Relaxed surfaces of AlTi2Nb26S48 (P-31m)

Miller indices refer to the conventional cell with roughly a = 11.5 Å, c = 12.2 Å. A slab's termination, or an adsorbate's site, needn't be the most stable one. Unless it was free, the lattice is the bulk crystal's, which may come from another functional.

A (0001) slab (1 Al, 26 Nb, 48 S and 2 Ti atoms, net moment 4 μB), relaxed in RPBE:
77
Lattice="11.6855 0 0 5.8433 10.1196 0 0 0 27.4642" pbc="T T F"
Nb 11.686 6.747 7.669
S 7.803 0.025 9.022
S 1.963 3.351 9.022
S 10.706 5.049 9.042
S 7.763 6.745 9.022
S 13.646 6.748 9.041
S 10.705 8.444 9.042
S 4.875 1.683 9.059
S 10.714 1.7 9.06
S 7.791 3.381 9.059
S 4.863 5.058 9.059
S 16.543 8.429 9.06
S 7.8 10.112 9.06
Nb 0 0 10.559
Nb 5.912 0.017 10.616
Nb 2.916 1.701 10.618
Nb 8.754 1.675 10.618
Nb 5.843 3.374 10.593
Nb 11.753 3.359 10.62
Nb 2.901 4.992 10.616
Nb 8.715 5.112 10.616
Nb 5.858 6.744 10.618
Nb 11.686 6.747 10.632
Nb 8.718 8.382 10.62
Nb 14.586 8.499 10.62
S 7.793 0.013 12.188
S 4.883 1.697 12.2
S 10.73 1.671 12.199
S 1.957 3.365 12.188
S 7.775 3.381 12.2
S 4.87 5.044 12.2
S 10.708 5.055 12.196
S 7.778 6.743 12.188
S 13.64 6.746 12.196
S 10.71 8.44 12.196
S 16.559 8.457 12.199
S 7.768 10.112 12.199
Al 0 0 13.732
Ti 5.843 3.373 13.727
Ti 11.686 6.747 13.737
S 9.761 0.008 15.265
S 0.969 1.663 15.265
S 6.818 1.681 15.269
S 3.889 3.375 15.269
S 9.75 3.377 15.276
S 6.821 5.065 15.269
S 12.658 5.077 15.264
S 9.753 6.739 15.264
S 15.571 6.755 15.276
S 6.799 8.449 15.265
S 12.646 8.424 15.264
S 9.735 10.107 15.276
Nb 2.942 1.621 16.844
Nb 8.811 1.738 16.844
Nb 5.843 3.373 16.832
Nb 11.67 3.376 16.846
Nb 8.813 5.008 16.848
Nb 14.627 5.129 16.848
Nb 5.775 6.761 16.844
Nb 8.774 8.445 16.846
Nb 14.612 8.419 16.846
Nb 11.616 10.103 16.848
Nb 0 0 16.906
Nb 11.686 6.747 16.871
S 9.728 0.008 18.404
S 0.986 1.691 18.404
S 6.823 1.676 18.423
S 3.882 3.373 18.423
S 9.766 3.375 18.442
S 6.822 5.071 18.423
S 12.666 5.063 18.405
S 9.737 6.74 18.405
S 15.565 6.77 18.442
S 6.814 8.421 18.404
S 12.654 8.437 18.405
S 9.726 10.095 18.442
Nb 5.843 3.373 19.796

A (0001) slab with H added as an adsorbate (1 Al, 1 H, 26 Nb, 48 S and 2 Ti atoms, net moment 3.3 μB), relaxed in RPBE with the first 40 atoms held:
78
Lattice="-5.8422 10.1196 0 -11.6855 0 0 0 0 27.4642" pbc="T T F"
Nb -11.685 6.747 6.419
S -3.883 0.025 7.772
S -12.657 1.7 7.81
S -6.811 1.683 7.809
S -9.722 3.351 7.772
S -3.894 3.381 7.809
S -12.665 5.049 7.792
S -6.823 5.058 7.809
S -9.725 6.748 7.791
S -3.923 6.745 7.772
S -12.666 8.444 7.792
S -6.828 8.429 7.81
S -15.571 10.112 7.81
Nb 0 0 9.309
Nb -5.843 3.374 9.343
Nb -5.773 0.017 9.366
Nb -8.77 1.701 9.368
Nb -2.931 1.675 9.368
Nb -11.618 3.359 9.37
Nb -8.784 4.992 9.366
Nb -2.97 5.112 9.366
Nb -11.685 6.747 9.382
Nb -5.827 6.744 9.368
Nb -14.653 8.382 9.37
Nb -8.785 8.499 9.37
S -3.892 0.013 10.938
S -12.641 1.671 10.949
S -9.728 3.365 10.938
S -12.663 5.055 10.946
S -9.731 6.746 10.946
S -3.907 6.743 10.938
S -12.661 8.44 10.946
S -6.812 8.457 10.949
S -15.603 10.112 10.949
S -6.803 1.697 10.95
S -3.91 3.381 10.95
S -6.815 5.044 10.95
Al 0 0 12.482
Ti -5.843 3.373 12.477
Ti -11.685 6.747 12.487
S -1.921 0.01 14.016
S -10.717 1.659 14.017
S -4.863 1.673 14.007
S -13.618 3.377 14.024
S -7.805 3.374 14.006
S -10.712 5.08 14.011
S -4.86 5.072 14.006
S -13.616 6.737 14.012
S -7.801 6.758 14.023
S -10.729 8.423 14.012
S -4.89 8.452 14.016
S -13.637 10.105 14.024
Nb -5.843 3.374 15.534
Nb -8.737 1.626 15.591
Nb -2.882 1.741 15.59
Nb -11.699 3.378 15.595
Nb -14.564 5.006 15.594
Nb -8.739 5.125 15.593
Nb -11.686 6.747 15.623
Nb -5.909 6.753 15.589
Nb -14.597 8.443 15.595
Nb -8.761 8.42 15.594
Nb -11.755 10.109 15.594
Nb 0 0 15.662
S -1.963 0.014 17.149
S -10.692 1.693 17.15
S -4.873 8.412 17.15
S -4.88 1.708 17.184
S -13.606 3.375 17.182
S -7.767 3.374 17.184
S -4.881 5.04 17.183
S -10.698 5.063 17.15
S -13.638 6.733 17.151
S -7.805 6.769 17.182
S -10.72 8.444 17.151
S -13.645 10.095 17.182
Nb -5.843 3.373 18.64
H -5.843 3.374 20.46

A (0001) slab with N added as an adsorbate (1 Al, 1 N, 26 Nb, 48 S and 2 Ti atoms, net moment 2 μB), relaxed in RPBE with the first 40 atoms held:
78
Lattice="-5.8422 10.1196 0 -11.6855 0 0 0 0 27.4642" pbc="T T F"
Nb -11.685 6.747 6.419
S -3.883 0.025 7.772
S -12.657 1.7 7.81
S -6.811 1.683 7.809
S -9.722 3.351 7.772
S -3.894 3.381 7.809
S -12.665 5.049 7.792
S -6.823 5.058 7.809
S -9.725 6.748 7.791
S -3.923 6.745 7.772
S -12.666 8.444 7.792
S -6.828 8.429 7.81
S -15.571 10.112 7.81
Nb 0 0 9.309
Nb -5.843 3.374 9.343
Nb -5.773 0.017 9.366
Nb -8.77 1.701 9.368
Nb -2.931 1.675 9.368
Nb -11.618 3.359 9.37
Nb -8.784 4.992 9.366
Nb -2.97 5.112 9.366
Nb -11.685 6.747 9.382
Nb -5.827 6.744 9.368
Nb -14.653 8.382 9.37
Nb -8.785 8.499 9.37
S -3.892 0.013 10.938
S -12.641 1.671 10.949
S -9.728 3.365 10.938
S -12.663 5.055 10.946
S -9.731 6.746 10.946
S -3.907 6.743 10.938
S -12.661 8.44 10.946
S -6.812 8.457 10.949
S -15.603 10.112 10.949
S -6.803 1.697 10.95
S -3.91 3.381 10.95
S -6.815 5.044 10.95
Al 0 0 12.482
Ti -5.843 3.373 12.477
Ti -11.685 6.747 12.487
S -1.927 0.006 14.005
S -10.717 1.665 14.005
S -4.868 1.682 14.026
S -13.626 3.377 14.018
S -7.794 3.374 14.025
S -10.713 5.076 14.005
S -4.866 5.062 14.026
S -13.618 6.74 14.005
S -7.797 6.75 14.019
S -10.725 8.424 14.005
S -4.884 8.447 14.005
S -13.633 10.111 14.019
Nb 0 -0.001 15.644
Nb -8.75 1.626 15.588
Nb -2.877 1.73 15.587
Nb -11.711 3.376 15.585
Nb -5.843 3.373 15.567
Nb -14.558 5.016 15.592
Nb -8.749 5.123 15.592
Nb -11.685 6.746 15.612
Nb -5.902 6.763 15.587
Nb -8.753 8.41 15.585
Nb -14.592 8.453 15.585
Nb -11.748 10.1 15.592
S -1.955 0.002 17.141
S -10.707 1.692 17.141
S -10.712 5.059 17.144
S -13.633 6.747 17.144
S -10.711 8.433 17.143
S -4.867 8.425 17.142
S -4.845 1.65 17.191
S -13.608 3.375 17.175
S -7.834 3.371 17.189
S -4.849 5.097 17.189
S -7.803 6.767 17.175
S -13.644 10.098 17.175
Nb -5.841 3.37 18.723
N -5.835 3.366 20.406
